Relaxed structures from a DFT study of a free-standing (010) film of 6 cation layers cut from polar orthorhombic (Pca21) Hf0.5Zr0.5O2; polar axis c, Hf and Zr in alternate planes, with 4 H2O taken up on each face per 27 Å² cell

They can include metastable forms, forms that only their symmetry keeps from distorting, and reference structures, such as a clean host or a free molecule. Many lattices were held, and may come from another functional. Learned potentials proposed many of the starting structures, and made any amorphous part.

A film (16 H, 6 Hf, 32 O and 6 Zr atoms), relaxed in r2SCAN+rVV10:
60
Lattice="5.0614 0 0 -0.0189 5.2481 0 0 0 34.3" pbc="T T F"
H 2.516 1.255 6.985
H 5.045 1.277 6.984
O 0.895 1.272 7.349
O 3.424 1.272 7.358
H 0.924 0.436 7.87
H 3.446 2.124 7.852
H 0.687 1.949 9.049
H 2.581 3.719 8.953
H 0.068 4.115 8.968
H 3.21 0.622 9.063
O 3.447 3.293 9.126
O 0.924 4.545 9.161
O 3.094 0.657 10.04
O 0.571 1.925 10.026
Zr 3.733 2.469 10.949
Hf 1.219 0.154 10.965
O 5.021 3.885 11.899
O 2.474 3.989 11.904
O 5.008 1.265 12.321
O 2.46 1.359 12.325
Hf 1.209 2.791 13.274
Zr 3.736 5.084 13.287
O 3.056 3.281 14.246
O 0.534 4.537 14.274
O 3.071 0.658 15.014
O 0.547 1.912 14.985
Hf 1.227 0.17 15.984
Zr 3.75 2.458 15.972
O 5.021 3.856 16.946
O 2.472 4.019 16.946
O 5.031 1.232 17.35
O 2.481 1.395 17.35
Hf 1.217 2.795 18.313
Zr 3.741 5.083 18.325
O 3.061 3.283 19.282
O 0.538 4.538 19.311
O 0.542 1.915 20.023
O 3.065 0.659 20.05
Hf 1.217 0.17 21.022
Zr 3.744 2.463 21.01
O 4.997 3.893 21.975
O 2.449 3.987 21.972
O 5.029 1.265 22.398
O 2.481 1.369 22.393
Hf 1.207 2.784 23.332
Zr 3.722 5.098 23.347
O 3.082 3.288 24.259
O 0.56 4.555 24.269
O 0.931 1.93 25.138
O 3.452 0.678 25.168
H 3.196 3.255 25.236
H 0.675 4.58 25.246
H 2.586 1.104 25.34
H 0.075 1.499 25.33
H 0.91 3.075 26.429
H 3.431 4.768 26.443
O 0.88 3.917 26.942
O 3.41 3.92 26.944
H 2.502 3.904 27.316
H 5.03 3.923 27.307

A film (16 H, 6 Hf, 32 O and 6 Zr atoms), relaxed in r2SCAN+rVV10:
60
Lattice="5.0614 0 0 -0.0189 5.2481 0 0 0 34.3" pbc="T T F"
H 2.509 1.27 6.988
H 5.038 1.295 6.991
O 0.887 1.289 7.357
O 3.417 1.286 7.362
H 0.915 0.451 7.875
H 3.437 2.137 7.858
H 2.571 3.729 8.959
H 0.058 4.126 8.972
H 3.201 0.632 9.067
H 0.68 1.96 9.056
O 3.437 3.302 9.132
O 0.914 4.556 9.165
O 3.085 0.665 10.045
O 0.563 1.934 10.033
Hf 1.21 0.162 10.97
Zr 3.725 2.477 10.954
O 5.013 3.892 11.904
O 2.465 3.996 11.909
O 4.999 1.272 12.326
O 2.452 1.366 12.33
Hf 1.201 2.798 13.279
Zr 3.728 5.09 13.291
O 3.048 3.287 14.252
O 0.525 4.542 14.279
O 3.063 0.663 15.019
O 0.54 1.917 14.991
Hf 1.22 0.174 15.989
Zr 3.743 2.462 15.977
O 5.015 3.859 16.953
O 2.465 4.023 16.952
O 5.024 1.235 17.355
O 2.475 1.399 17.356
Hf 1.21 2.797 18.319
Zr 3.734 5.086 18.331
O 3.052 3.287 19.29
O 0.529 4.54 19.319
O 0.534 1.917 20.027
O 3.057 0.662 20.055
Hf 1.213 0.171 21.029
Zr 3.739 2.466 21.016
O 4.991 3.895 21.988
O 2.444 3.99 21.986
O 5.022 1.261 22.398
O 2.474 1.377 22.396
Hf 1.207 2.784 23.339
Zr 3.724 5.102 23.359
O 3.075 3.299 24.276
O 0.555 4.545 24.286
O 0.819 1.937 25.137
O 3.366 0.668 25.178
H 3.11 3.287 25.259
H 0.589 4.545 25.27
H 4.127 1.229 25.431
H 1.569 1.372 25.405
H 0.633 3.03 26.432
H 3.161 4.8 26.455
O 0.602 3.862 26.961
O 3.132 3.956 26.964
H 2.215 3.916 27.312
H 4.745 3.893 27.309

A film (16 H, 6 Hf, 32 O and 6 Zr atoms), relaxed in r2SCAN+rVV10:
60
Lattice="5.0614 0 0 -0.0189 5.2481 0 0 0 34.7" pbc="T T F"
H 0.255 3.202 6.997
H 0.32 4.786 6.992
O 4.668 1.348 7.332
O 0.741 3.977 7.331
H 3.709 1.263 7.388
H 4.939 1.441 8.286
H 2.143 3.662 8.882
H 4.984 4.222 8.927
H 3.531 0.215 9.764
H 1.018 2.446 9.806
O 2.135 3.549 9.842
O 4.689 4.405 9.843
O 2.83 0.911 9.916
O 0.31 1.747 9.899
Hf 1.222 0.06 11.025
Zr 3.726 2.604 11.024
O 0.018 3.736 12.174
O 2.534 4.167 12.176
O 5.027 1.144 12.355
O 2.476 1.513 12.366
Hf 1.264 2.76 13.487
Zr 3.805 5.142 13.499
O 3.013 3.331 14.493
O 0.489 4.497 14.524
O 2.979 0.722 15.145
O 0.449 1.851 15.106
Hf 1.228 0.16 16.177
Zr 3.753 2.482 16.159
O 5.033 3.834 17.175
O 2.482 4.057 17.175
O 5.042 1.209 17.526
O 2.492 1.432 17.526
Hf 1.218 2.784 18.524
Zr 3.743 5.105 18.542
O 2.969 3.346 19.556
O 0.439 4.475 19.595
O 3.022 0.707 20.208
O 0.498 1.872 20.176
Hf 1.273 0.136 21.214
Zr 3.814 2.518 21.202
O 5.017 3.768 22.346
O 2.466 4.136 22.335
O 0.027 1.111 22.526
O 2.543 1.543 22.525
Hf 1.212 2.683 23.675
Zr 3.716 5.227 23.676
O 2.82 3.534 24.785
O 0.3 4.37 24.801
O 2.144 0.925 24.859
O 4.698 1.78 24.857
H 3.521 2.838 24.937
H 1.008 5.069 24.895
H 2.152 1.037 25.819
H 4.992 1.596 25.773
H 4.926 4.062 26.412
H 3.691 3.882 27.302
O 0.742 1.349 27.37
O 4.65 3.967 27.364
H 0.256 0.575 27.703
H 0.32 2.159 27.708
